Relaxed structures: C2/c Y2MoO6(100) on Fm-3m CaF2(110)

1 cell of Y2MoO6(100) on 3 of CaF2(110), with [001] along [001]; the film is strained by +4.8% and +1.7% in the plane and −1.9% along its normal. The learned potential PET-MAD placed the film on the substrate, for up to three pairs of terminations. DFT then relaxed up to 6 Å on each side of the interface, with the rest of the substrate held and the rest of the film rigid, and the same atoms of each slab alone.

The interface (30 Ca, 60 F, 12 Mo, 72 O and 24 Y atoms), relaxed in r2SCAN+rVV10:
198
Lattice="0 5.4269 0 -11.5121 0 0 0 0 56" pbc="T T F"
F -11.509 1.426 7.014
F -7.672 1.426 7.014
F -3.835 1.426 7.014
F -11.509 4 7.022
F -7.671 4 7.022
F -3.834 4 7.022
Ca -9.591 2.713 7.202
Ca -5.753 2.713 7.202
Ca -1.916 2.713 7.202
Ca -11.511 0 8.873
Ca -7.673 0 8.873
Ca -3.836 0 8.873
F -9.591 1.349 8.977
F -5.754 1.349 8.977
F -1.917 1.349 8.977
F -9.591 4.078 8.978
F -5.754 4.078 8.978
F -1.916 4.078 8.978
F -11.511 1.355 10.86
F -7.673 1.355 10.86
F -3.836 1.355 10.86
Ca -9.593 2.713 10.896
Ca -5.755 2.713 10.896
Ca -1.918 2.713 10.896
F -7.674 4.071 10.861
F -3.836 4.071 10.861
F 0.001 4.071 10.861
Ca -7.675 0 12.79
Ca -3.837 0 12.79
Ca 0 0 12.79
F -9.593 1.357 12.79
F -5.756 1.357 12.79
F -1.919 1.357 12.79
F -9.593 4.07 12.79
F -5.756 4.07 12.79
F -1.919 4.07 12.79
F -7.675 1.357 14.709
F -3.837 1.357 14.709
F 0 1.357 14.709
Ca -9.593 2.713 14.709
Ca -5.756 2.713 14.709
Ca -1.919 2.713 14.709
F -7.675 4.07 14.709
F -3.837 4.07 14.709
F 0 4.07 14.709
Ca -7.675 0 16.627
Ca -3.837 0 16.627
Ca 0 0 16.627
F -9.593 1.357 16.627
F -5.756 1.357 16.627
F -1.919 1.357 16.627
F -9.593 4.07 16.627
F -5.756 4.07 16.627
F -1.919 4.07 16.627
F -7.675 1.357 18.546
F -3.837 1.357 18.546
F 0 1.357 18.546
Ca -9.593 2.713 18.546
Ca -5.756 2.713 18.546
Ca -1.919 2.713 18.546
F -7.675 4.07 18.546
F -3.837 4.07 18.546
F 0 4.07 18.546
F -9.55 1.304 20.44
F -5.76 1.408 20.445
F -9.586 4.035 20.412
Ca -7.667 0.003 20.461
Ca -3.849 0.029 20.497
F -1.986 1.352 20.485
F -5.793 4.112 20.487
F -1.858 4.07 20.486
Ca -11.508 5.397 20.47
F -0.018 1.385 22.254
Ca -9.604 2.589 22.29
F -3.781 4.013 22.305
F -7.529 1.347 22.439
Ca -1.889 2.705 22.427
Ca -5.773 2.85 22.371
F -7.878 4.043 22.434
F -4.081 1.331 22.539
F -11.253 4.116 22.496
F -5.774 4.525 23.96
F -9.646 1.285 24.088
F -1.93 1.257 24.089
F -1.786 4.077 24.17
Ca -0.065 0.103 24.347
Ca -3.636 5.274 24.303
Ca -7.827 5.395 24.287
F -9.511 4.429 25.508
F -7.053 1.407 25.678
O -0.1 0.66 26.579
O -2.094 2.513 26.606
O -3.436 5.297 26.567
O -5.41 3.503 26.651
Mo -1.059 1.742 27.697
Mo -4.423 4.483 27.75
Y -9.947 4.772 27.727
Y -6.962 2.074 27.761
O -0.099 3.168 28.381
O -5.326 0.49 28.473
O -8.324 0.574 28.619
O -8.613 3.289 28.624
O -2.224 1.044 28.915
O -3.203 3.759 28.893
O -11.139 0.465 29.13
O -5.769 3.22 29.169
Y -9.719 1.938 30.107
Y -4.217 1.955 30.118
Y -7.233 4.666 30.126
Y -1.192 4.662 30.085
O -5.793 0.652 31.205
O -11.143 3.377 31.182
O -3.142 0.115 31.297
O -2.27 2.843 31.308
O -8.693 0.535 31.495
O -8.249 3.245 31.495
O -0.24 0.772 31.718
O -5.181 3.462 31.741
Mo -1.068 2.184 32.456
Mo -4.339 4.883 32.451
Y -7.149 1.753 32.664
Y -9.787 4.462 32.663
O -5.013 0.691 33.602
O -0.35 3.412 33.608
O -2.083 1.351 33.685
O -3.329 4.051 33.679
O -9.089 2.651 34.12
O -7.837 5.369 34.121
O -10.813 0.581 34.199
O -6.154 3.308 34.198
Y -4.023 2.245 35.142
Y -1.386 4.963 35.138
Mo -10.103 1.815 35.346
Mo -6.831 4.539 35.356
O -5.974 0.519 36.111
O -10.938 3.212 36.125
O -2.931 0.756 36.293
O -2.476 3.465 36.291
O -8.912 1.173 36.508
O -8.028 3.873 36.506
O -0.039 0.606 36.602
O -5.373 3.325 36.596
Y -6.883 2.063 37.694
Y -1.475 2.058 37.703
Y -10.049 4.764 37.699
Y -3.938 4.772 37.696
O -5.382 0.796 38.792
O -0.046 3.512 38.798
O -8.019 0.227 38.889
O -8.902 2.953 38.893
O -2.486 0.648 39.105
O -2.941 3.365 39.106
O -10.958 0.888 39.284
O -5.99 3.618 39.272
Mo -10.095 2.286 40.045
Mo -6.824 5.015 40.05
Y -4.031 1.865 40.257
Y -1.393 4.584 40.258
O -6.107 0.816 41.202
O -10.77 3.522 41.196
O -9.085 1.454 41.273
O -7.839 4.181 41.279
O -3.333 0.054 41.714
O -2.08 2.772 41.715
O -0.398 0.711 41.791
O -5.057 3.411 41.793
Y -7.142 2.367 42.731
Y -9.779 5.075 42.735
Mo -4.347 4.645 42.94
Mo -1.075 1.943 42.95
O -5.182 0.616 43.719
O -0.218 3.35 43.705
O -8.25 0.865 43.902
O -8.671 3.58 43.905
O -2.273 1.292 44.116
O -3.144 3.995 44.099
O -11.137 0.745 44.201
O -5.791 3.444 44.209
Y -9.714 2.17 45.268
Y -4.188 2.187 45.334
Y -7.206 4.883 45.269
Y -1.22 4.903 45.329
O -5.842 0.995 46.172
O -11.076 3.714 46.166
O -3.229 0.415 46.588
O -2.178 3.131 46.584
O -8.625 0.855 46.821
O -8.293 3.569 46.822
O -0.118 0.936 47.015
O -5.282 3.642 47.019
Y -6.911 2.03 47.59
Y -10.006 4.747 47.587
Mo -1.025 2.361 47.795
Mo -4.382 5.071 47.799
O -5.508 0.64 48.782
O -11.413 3.36 48.776
O -2.011 1.62 48.94
O -3.396 4.331 48.944

The strained slab of C2/c Y2MoO6(100) alone (12 Mo, 72 O and 24 Y atoms), relaxed in r2SCAN+rVV10:
108
Lattice="0 5.4269 0 -11.5121 0 0 0 0 35.84" pbc="T T F"
O -2.052 2.469 6.718
O -3.372 5.184 6.727
O -11.427 0.754 6.901
O -5.505 3.468 6.896
Mo -1.046 1.759 7.868
Mo -4.376 4.466 7.875
Y -6.913 2.095 8.071
Y -10.01 4.809 8.071
O -5.276 0.479 8.639
O -0.142 3.198 8.628
O -8.297 0.559 8.828
O -8.626 3.272 8.825
O -2.176 0.988 9.091
O -3.235 3.697 9.088
O -11.065 0.395 9.517
O -5.851 3.113 9.511
Y -4.189 1.911 10.335
Y -1.222 4.626 10.325
Y -9.702 1.948 10.377
Y -7.218 4.664 10.379
O -5.782 0.63 11.441
O -11.143 3.345 11.433
O -3.137 0.096 11.522
O -2.271 2.819 11.533
O -8.675 0.531 11.737
O -8.25 3.243 11.735
O -0.251 0.744 11.996
O -5.169 3.446 11.999
Mo -1.065 2.175 12.697
Mo -4.335 4.874 12.692
Y -7.145 1.744 12.905
Y -9.783 4.453 12.904
O -5.01 0.682 13.843
O -0.347 3.403 13.848
O -2.079 1.342 13.926
O -3.325 4.042 13.92
O -10.809 0.572 14.44
O -9.085 2.642 14.361
O -6.15 3.299 14.439
O -7.833 5.36 14.362
Y -4.02 2.236 15.382
Y -1.382 4.955 15.378
Mo -10.099 1.806 15.587
Mo -6.827 4.53 15.597
O -5.97 0.51 16.352
O -10.934 3.203 16.366
O -2.927 0.747 16.534
O -2.472 3.456 16.532
O -8.908 1.164 16.749
O -8.024 3.864 16.747
O -0.035 0.597 16.843
O -5.37 3.316 16.837
Y -1.471 2.049 17.944
Y -6.879 2.054 17.935
Y -10.045 4.755 17.939
Y -3.934 4.763 17.937
O -5.378 0.787 19.032
O -0.043 3.503 19.038
O -8.016 0.218 19.13
O -8.899 2.943 19.134
O -2.482 0.639 19.346
O -2.937 3.356 19.347
O -10.954 0.879 19.524
O -5.987 3.609 19.513
Mo -10.091 2.277 20.285
Mo -6.821 5.006 20.29
Y -4.027 1.856 20.498
Y -1.389 4.575 20.499
O -6.103 0.807 21.442
O -10.766 3.513 21.437
O -9.081 1.445 21.514
O -7.835 4.172 21.52
O -3.329 0.045 21.955
O -0.394 0.702 22.032
O -2.077 2.763 21.956
O -5.053 3.402 22.033
Y -7.138 2.358 22.972
Y -9.776 5.066 22.976
Mo -1.071 1.934 23.191
Mo -4.343 4.636 23.181
O -0.214 3.341 23.945
O -5.178 0.607 23.96
O -8.247 0.856 24.143
O -8.667 3.571 24.145
O -3.14 3.986 24.34
O -11.134 0.736 24.442
O -2.27 1.283 24.356
O -5.787 3.435 24.45
Y -9.71 2.161 25.509
Y -7.202 4.874 25.509
Y -4.185 2.178 25.575
Y -1.217 4.894 25.57
O -5.839 0.986 26.413
O -11.072 3.705 26.407
O -3.226 0.406 26.829
O -2.174 3.122 26.825
O -8.621 0.846 27.062
O -8.289 3.56 27.062
O -0.114 0.927 27.256
O -5.278 3.633 27.26
Y -6.907 2.021 27.831
Y -10.002 4.737 27.828
Mo -1.021 2.352 28.036
Mo -4.378 5.062 28.04
O -5.504 0.631 29.023
O -11.409 3.351 29.017
O -2.007 1.611 29.18
O -3.392 4.322 29.185
